Relaxed point defects in CaTeSb4Nd4 (I4/mmm)

Each is one defect in a periodic cell, named by the atoms that it adds and removes. Nearby atoms may have rearranged, and its site needn't be the most stable one. Unless it was free, the lattice is the bulk crystal's, which may come from another functional.

One interstitial H atom (Ca2HNd8Sb8Te2), relaxed in r2SCAN with the lattice free:
21
Lattice="-4.5331 4.5153 0.0137 9.0662 0.0001 0.0006 -6.8007 6.7233 -16.0252" pbc="T T T"
Ca -2.238 6.706 -15.98
Te -9.028 8.954 -15.954
Te -4.513 8.956 -15.949
Sb -6.767 6.975 -12.914
Sb -2.236 6.738 -12.776
Nd -9.133 9.071 -12.688
Nd -4.403 9.073 -12.681
H 2.297 5.466 -11.794
Sb -4.49 4.523 -9.553
Nd -2.233 6.783 -9.56
Sb 0.02 4.522 -9.546
Nd -6.766 6.763 -9.549
Nd -4.501 4.506 -6.361
Sb -6.767 6.768 -6.375
Sb -2.234 6.763 -6.359
Nd 0.033 4.507 -6.344
Nd -2.234 2.237 -3.199
Nd 2.296 2.241 -3.2
Sb -4.499 4.494 -3.172
Sb 0.032 4.496 -3.138
Ca 4.565 4.465 -0.053
